Relaxed structures from a DFT study of interstitial H near the interface of SiO2 on Si(001) (model 2)

They can include metastable forms and reference structures, such as a clean host or a free molecule. Learned potentials proposed many of the starting structures, and made any amorphous part.

A periodic cell (H13O168Si334, charge -1), relaxed in HSE06:
515
Lattice="12.1738 12.1738 0 -12.1738 12.1738 0 0.0833 -0.0539 29.9199" pbc="T T T"
H -0.081 8.157 0.071
H -0.082 20.34 0.067
Si -3.128 6.941 0.233
Si -3.127 19.114 0.232
Si -5.145 10.743 0.558
Si 7.028 10.741 0.557
Si 4.105 5.252 0.685
O -4.341 7.923 0.689
O 7.834 7.92 0.695
Si 4.102 17.42 0.687
Si -11.245 12.576 0.84
Si 0.928 12.576 0.843
O -3.576 17.737 0.948
O -3.581 5.567 0.953
Si -2.126 3.006 1.111
O 3.897 6.804 1.082
Si -1.032 7.746 1.116
Si -2.123 15.179 1.117
O 3.883 18.968 1.089
Si -1.029 19.921 1.112
Si 0.006 4.096 1.237
O -10.134 11.424 1.17
O 2.041 11.424 1.171
H -8.65 13.399 1.159
H 3.524 13.389 1.158
Si -7.263 13.927 1.244
Si 4.909 13.921 1.245
Si 0.011 16.269 1.244
Si -1.266 11.635 1.29
Si 10.908 11.635 1.286
O 2.984 9.097 1.904
O 2.982 21.269 1.903
Si -4.863 8.84 1.964
Si 7.309 8.84 1.966
Si -6.024 12.222 2.23
Si 6.149 12.218 2.232
Si 1.124 2.336 2.306
Si -3.443 4.586 2.256
Si 1.125 14.506 2.314
Si -3.442 16.763 2.258
Si 3.543 7.651 2.431
Si -7.436 15.931 2.381
Si 4.735 15.923 2.382
Si 3.541 19.824 2.436
Si -0.131 6.064 2.484
Si -1.184 9.646 2.491
Si -9.661 10.558 2.473
Si 2.509 10.558 2.475
Si -2.255 13.319 2.505
Si 9.919 13.32 2.5
Si -0.127 18.242 2.483
Si -1.184 21.82 2.488
Si -6.588 8.004 3.526
Si 5.585 8.006 3.529
Si 6.732 16.437 3.547
Si -3.148 9.185 3.64
Si 9.027 9.187 3.639
Si -7.82 11.491 3.626
Si 4.351 11.492 3.63
Si -5.439 16.442 3.552
Si 2.951 3.003 3.681
Si 1.795 6.671 3.708
Si -4.247 12.831 3.655
Si 7.929 12.831 3.652
Si 2.953 15.173 3.691
Si 1.792 18.847 3.717
Si -1.907 5.456 3.841
Si 0.634 10.217 3.847
Si -1.903 17.635 3.838
Si 0.635 22.389 3.843
Si -0.529 1.811 3.887
Si -0.53 13.985 3.893
Si -6.046 6.118 4.9
Si 6.128 6.124 4.907
Si -7.233 9.715 5.034
Si 4.936 9.716 5.035
Si -3.684 10.992 5.033
Si 8.49 10.992 5.032
Si -8.502 13.339 4.971
Si 3.671 13.333 4.988
Si 7.305 14.647 5.003
Si -4.865 14.653 5.003
Si 2.388 4.833 5.055
Si -2.534 7.349 5.06
Si 0.035 12.099 5.145
Si 2.387 17.007 5.06
Si -2.541 19.524 5.058
Si 0.047 24.276 5.137
Si -1.203 3.653 5.17
Si 1.223 8.417 5.174
Si -1.208 15.832 5.168
Si 1.22 20.598 5.182
Si 4.287 5.477 6.313
Si -6.698 14.005 6.343
Si 4.289 17.65 6.313
Si -4.324 6.694 6.404
Si -0.669 7.894 6.44
Si -9.071 9.09 6.412
Si 3.098 9.093 6.412
Si -5.47 10.359 6.422
Si 6.702 10.361 6.417
Si -1.849 11.532 6.424
Si 10.336 11.535 6.411
Si -10.278 12.731 6.42
Si 1.885 12.732 6.428
Si 5.483 14.001 6.358
Si -3.057 15.197 6.435
Si 9.11 15.204 6.434
Si -4.323 18.874 6.416
Si -0.677 20.056 6.442
Si 0.618 4.267 6.494
Si 0.614 16.438 6.494
Si 3.676 7.269 7.748
Si -6.109 12.193 7.732
Si 6.093 12.186 7.746
Si -7.293 15.831 7.716
Si 4.881 15.832 7.72
Si 1.255 2.392 7.771
Si -3.672 4.871 7.768
Si -0.032 6.088 7.815
Si -4.912 8.508 7.768
Si 7.274 8.529 7.773
Si -1.249 9.727 7.798
Si -9.694 10.914 7.779
Si 2.474 10.914 7.785
Si -2.445 13.355 7.779
Si 9.741 13.363 7.765
Si 1.243 14.568 7.782
Si -3.675 17.041 7.763
Si -0.036 18.257 7.823
Si 3.678 19.44 7.751
Si -1.239 21.897 7.786
Si -0.583 1.767 9.115
Si 3.071 3.032 9.115
Si 1.831 6.712 9.122
Si -6.72 7.92 9.14
Si 5.458 7.921 9.133
Si -3.069 9.052 9.099
Si 9.105 9.115 9.126
Si 0.609 10.328 9.12
Si -7.887 11.559 9.125
Si 4.288 11.575 9.121
Si -4.301 12.801 9.081
Si 7.922 12.756 9.112
Si -0.598 13.939 9.122
Si 3.068 15.208 9.116
Si -5.49 16.431 9.125
Si 6.689 16.423 9.126
Si 1.83 18.884 9.12
Si 0.62 22.498 9.113
Si -1.847 5.447 9.156
Si -1.86 17.628 9.155
H -2.04 11.472 9.317
Si -3.385 11.028 10.297
Si 2.446 4.871 10.449
Si -1.22 3.587 10.455
Si -6.071 6.101 10.472
Si 6.098 6.105 10.47
Si -2.45 7.291 10.492
Si 1.228 8.534 10.504
Si -7.257 9.771 10.506
Si 4.867 9.761 10.487
Si 8.527 10.944 10.487
Si 0.003 12.123 10.511
Si -8.499 13.372 10.488
Si 3.673 13.379 10.495
Si -4.904 14.574 10.463
Si 7.295 14.564 10.461
Si -1.227 15.766 10.456
Si 2.444 17.045 10.453
Si -2.446 19.487 10.486
Si 1.238 20.707 10.504
Si 0.026 24.299 10.505
Si -5.345 10.419 11.731
Si 0.606 4.247 11.778
Si 4.277 5.479 11.809
Si -0.63 7.941 11.848
Si -9.106 9.192 11.847
Si 6.696 10.367 11.834
Si -3.055 15.117 11.801
Si 9.125 15.133 11.803
Si 0.602 16.418 11.778
Si 4.278 17.655 11.807
Si -4.261 18.898 11.846
Si -0.622 20.11 11.842
Si -4.266 6.733 11.856
Si 3.044 9.187 11.862
Si -1.772 11.498 11.929
Si 10.367 11.498 11.861
Si -10.309 12.735 11.865
Si 1.859 12.734 11.856
Si -6.687 13.954 11.87
Si 5.493 13.964 11.86
Si 1.252 2.438 13.123
Si -3.671 4.821 13.078
Si -0.048 6.069 13.115
Si 3.692 7.335 13.128
Si 1.253 14.608 13.121
Si -3.667 16.984 13.072
Si -0.045 18.241 13.114
Si 3.7 19.515 13.125
Si -4.821 8.644 13.17
Si 7.354 8.599 13.205
Si -6.117 12.086 13.219
Si -2.46 13.306 13.223
Si 9.715 13.305 13.196
Si -7.268 15.825 13.162
Si 4.908 15.83 13.162
Si -1.179 9.71 13.347
Si -9.73 10.94 13.333
Si 2.435 10.948 13.339
Si 6.036 12.123 13.255
Si -1.185 21.893 13.31
Si -0.572 1.791 14.429
Si -1.9 5.42 14.446
Si 1.804 6.739 14.36
Si -0.569 13.975 14.439
Si -1.897 17.591 14.442
Si 1.81 18.916 14.353
Si 3.084 3.036 14.48
Si -6.633 7.971 14.477
Si 5.522 7.957 14.495
Si 3.083 15.212 14.476
Si -5.426 16.431 14.51
Si 6.748 16.433 14.513
Si -4.313 12.687 14.582
Si 7.877 12.686 14.582
Si -3.047 9.16 14.685
Si 9.14 9.163 14.684
Si -7.887 11.498 14.722
Si 4.269 11.496 14.739
Si 0.612 22.52 14.747
Si 0.618 10.34 14.768
Si 2.548 4.982 15.664
Si 2.548 17.159 15.661
Si -1.201 3.593 15.756
Si -5.809 6.207 15.778
Si -2.773 7.11 15.841
Si -4.775 14.608 15.837
Si 7.403 14.607 15.836
Si -1.195 15.775 15.766
Si -5.808 18.372 15.786
Si -2.766 19.281 15.837
Si -8.502 13.452 15.933
Si 3.666 13.461 15.938
Si 1.167 20.52 15.948
Si -0.014 0.145 15.993
Si 1.17 8.341 15.964
Si -0.015 12.322 15.999
Si -7.307 9.566 16.09
Si 4.864 9.563 16.101
Si -3.684 10.983 16.135
Si 8.494 10.979 16.138
O -4.299 6.645 16.413
O -4.297 18.826 16.406
Si 0.615 4.483 16.917
Si 0.617 16.67 16.925
Si 4.236 6.029 16.991
Si 4.235 18.211 16.983
Si -0.689 7.28 17.1
Si -0.684 19.463 17.094
Si -2.066 12.447 17.219
Si 10.112 12.443 17.219
Si -6.612 14.16 17.176
Si 5.562 14.159 17.174
Si -2.821 14.771 17.163
Si 9.355 14.767 17.164
Si 3.218 8.207 17.271
Si -10.374 13.099 17.319
Si 1.795 13.106 17.325
Si 3.218 20.39 17.259
Si -5.425 9.966 17.524
Si 6.749 9.963 17.527
O -0.059 5.844 17.562
O -0.047 18.036 17.572
O 5.323 15.515 18.039
O -6.862 15.507 18.051
H -10.012 11.979 18.222
H 2.168 11.99 18.23
O -6.171 13.024 18.241
O 5.995 13.024 18.244
Si 1.466 3.015 18.484
O -0.841 8.056 18.511
Si 1.471 15.197 18.487
O -0.845 20.259 18.493
O -3.044 3.353 18.628
O -3.047 15.53 18.628
Si 4.274 4.408 18.666
Si 4.282 16.588 18.657
O 3.005 8.49 18.882
O 3.002 20.67 18.871
O 2.894 3.623 19.005
Si -6.154 11.612 19.005
Si 6.02 11.611 19.007
O 2.906 15.798 18.997
O -2.227 10.162 19.144
O 9.926 10.166 19.163
Si -4.887 8.412 19.337
Si 7.287 8.406 19.339
O -3.336 7.867 19.42
Si -1.669 11.66 19.376
Si 10.501 11.66 19.38
O -3.336 20.033 19.413
O -5.908 7.141 19.493
O 6.263 7.138 19.495
Si -1.917 8.641 19.533
Si -1.922 20.817 19.53
O -7.636 11.37 19.625
O 4.541 11.361 19.629
O 0.492 2.953 19.779
O -0.103 11.704 19.844
O 0.509 15.138 19.79
O -0.107 23.871 19.846
O 4.883 4.944 20.064
O 4.891 17.12 20.057
O -5.107 11.705 20.242
O 7.07 11.706 20.241
Si -3.258 15.377 20.228
Si 8.912 15.381 20.228
Si 2.945 8.309 20.489
O -4.264 14.152 20.512
O 7.902 14.158 20.511
Si 2.944 20.486 20.478
Si 5.39 6.362 20.637
H -5.107 9.23 20.552
H 7.071 9.225 20.553
O -2.522 12.233 20.63
O 9.653 12.25 20.629
Si 5.392 18.539 20.632
O -9.841 12.193 20.799
O 2.336 12.19 20.802
O -1.846 2.893 20.931
O 1.451 7.888 20.943
O -1.838 15.061 20.923
O 1.451 20.063 20.933
O -3.917 4.496 20.967
O 4.082 7.259 20.993
O -1.185 8.654 20.963
Si -8.519 11.26 20.965
Si 3.657 11.256 20.97
Si -4.044 12.634 21.012
Si 8.128 12.641 21.011
O -3.911 16.664 20.971
O 4.08 19.435 20.982
O -1.186 20.818 20.957
Si -0.264 2.768 21.18
O -8.938 9.725 21.185
O 3.238 9.722 21.195
Si -11.418 12.114 21.164
Si 0.758 12.113 21.163
Si -0.258 14.942 21.184
Si 0.032 7.906 21.719
Si 0.034 20.076 21.713
O 0.187 1.328 21.752
O -0.461 6.376 21.823
O 0.192 13.502 21.754
O -0.454 18.545 21.821
O -5.855 5.988 21.915
O -5.851 18.157 21.915
O -7.633 11.692 22.236
O 4.545 11.692 22.238
O 0.123 3.858 22.289
O 0.632 10.994 22.293
O 0.119 16.028 22.3
Si -4.821 16.954 22.293
Si 7.349 16.959 22.291
O 0.633 23.17 22.295
H -4.222 12.496 22.458
H 7.951 12.501 22.458
O -5.579 15.586 22.741
O 6.591 15.591 22.741
Si -0.169 5.284 22.96
Si -0.168 17.458 22.963
O 0.126 8.64 23.169
O 0.128 20.812 23.162
O -3.922 5.214 23.572
Si 0.05 10.212 23.559
O -3.922 17.387 23.575
Si 0.051 22.383 23.557
O 1.142 5.777 23.738
O -7.187 13.731 23.732
O 4.984 13.734 23.731
O 1.144 17.952 23.741
O -1.462 10.738 23.808
O 10.712 10.734 23.807
Si -7.567 12.17 23.769
Si 4.607 12.173 23.77
O -1.365 5.29 24.028
O -1.365 17.471 24.029
Si -6.059 14.815 24.082
Si 6.113 14.817 24.081
O -9.014 11.92 24.445
O 3.161 11.922 24.446
Si -2.758 4.789 24.621
O -6.452 11.384 24.617
O 5.723 11.389 24.62
Si -2.756 16.966 24.623
O -2.63 3.179 24.754
O -3.965 10.625 24.792
O 8.209 10.622 24.791
O -4.844 14.045 24.839
O 7.329 14.043 24.833
O -2.627 15.355 24.756
O 0.977 10.5 24.859
O 0.977 22.668 24.858
O 3.224 5.228 25.033
O 5.6 6.349 24.962
O -5.85 8.87 24.972
O 6.319 8.872 24.97
Si -2.449 11.093 25.037
Si 9.725 11.09 25.036
O 3.225 17.4 25.037
O 5.601 18.522 24.964
O -6.713 15.913 25.056
O 5.463 15.913 25.06
Si 1.641 5.404 25.211
O -2.522 12.71 25.226
O 9.651 12.707 25.223
Si 1.642 17.576 25.214
Si -5.447 10.383 25.361
Si 6.726 10.383 25.361
Si 4.734 5.092 25.498
Si -9.789 10.983 25.499
Si 2.385 10.986 25.5
Si -3.343 14.09 25.455
Si 8.829 14.087 25.451
Si 4.736 17.266 25.501
O 0.971 3.98 25.639
O 0.97 16.153 25.639
Si -6.139 7.593 25.896
Si 6.032 7.594 25.894
O -8.872 9.715 25.902
O 3.301 9.716 25.902
O -2.996 5.466 26.076
O -2.994 17.644 26.077
O 1.263 6.623 26.211
O -1.865 10.191 26.241
O 10.308 10.189 26.24
O 1.264 18.794 26.215
O -9.271 14.621 26.571
O 2.901 14.624 26.58
O 7.354 7.236 26.747
Si 1.375 2.912 26.794
O -4.819 7.234 26.751
Si 1.371 15.086 26.797
O 0.443 1.564 26.853
O -7.34 7.899 26.93
O 4.832 7.899 26.927
O -10.044 11.761 26.887
O 2.131 11.763 26.889
O 0.442 13.737 26.855
O -5.517 10.542 26.988
O 6.658 10.54 26.988
O -3.401 14.384 27.038
O 8.767 14.38 27.035
O 4.735 5.14 27.112
O 4.737 17.314 27.115
H -8.556 14.808 27.184
H 3.613 14.812 27.196
Si -3.912 6.016 27.293
Si -8.453 8.995 27.298
Si 3.719 8.995 27.297
Si -3.913 18.193 27.292
O -0.163 8.508 27.511
O -0.161 20.682 27.511
Si 1.079 7.433 27.601
Si -1.052 9.88 27.59
Si 1.081 19.606 27.604
Si -1.052 22.052 27.589
Si -11.279 12.406 27.692
Si 0.895 12.406 27.695
O -4.878 16.974 27.77
O 7.297 16.972 27.774
O 2.414 8.295 27.937
O -0.171 11.21 27.87
O 2.416 20.469 27.939
O -0.173 23.384 27.868
O -6.756 15.077 28.096
O 5.416 15.077 28.101
O 1.16 3.697 28.171
O 1.148 15.873 28.172
Si -6.411 16.667 28.159
Si 5.763 16.667 28.164
O -7.753 10.036 28.333
O 4.42 10.035 28.332
O -6.687 12.454 28.29
O 5.486 12.453 28.289
Si -6.344 10.859 28.374
Si 5.828 10.857 28.373
O -3.045 6.579 28.543
O -2.887 12.329 28.533
O 9.284 12.325 28.53
O -3.047 18.758 28.542
Si -3.305 13.89 28.558
Si 8.866 13.887 28.554
O 0.905 6.281 28.742
O 0.908 18.456 28.747
O -2.173 9.792 28.777
O -2.173 21.964 28.776
Si -6.325 13.835 29.06
Si 5.848 13.833 29.061
O -10.906 12.902 29.188
O 1.267 12.903 29.191
Si 1.298 4.797 29.323
O -4.733 13.98 29.3
O 7.441 13.977 29.3
Si 1.297 16.969 29.326
O -2.323 2.65 29.422
O -2.322 14.827 29.428
Si -2.781 11.092 29.612
Si 9.392 11.09 29.61
O -6.702 17.289 29.609
O 5.471 17.289 29.614
O 2.859 4.749 29.797
O 2.861 16.914 29.792
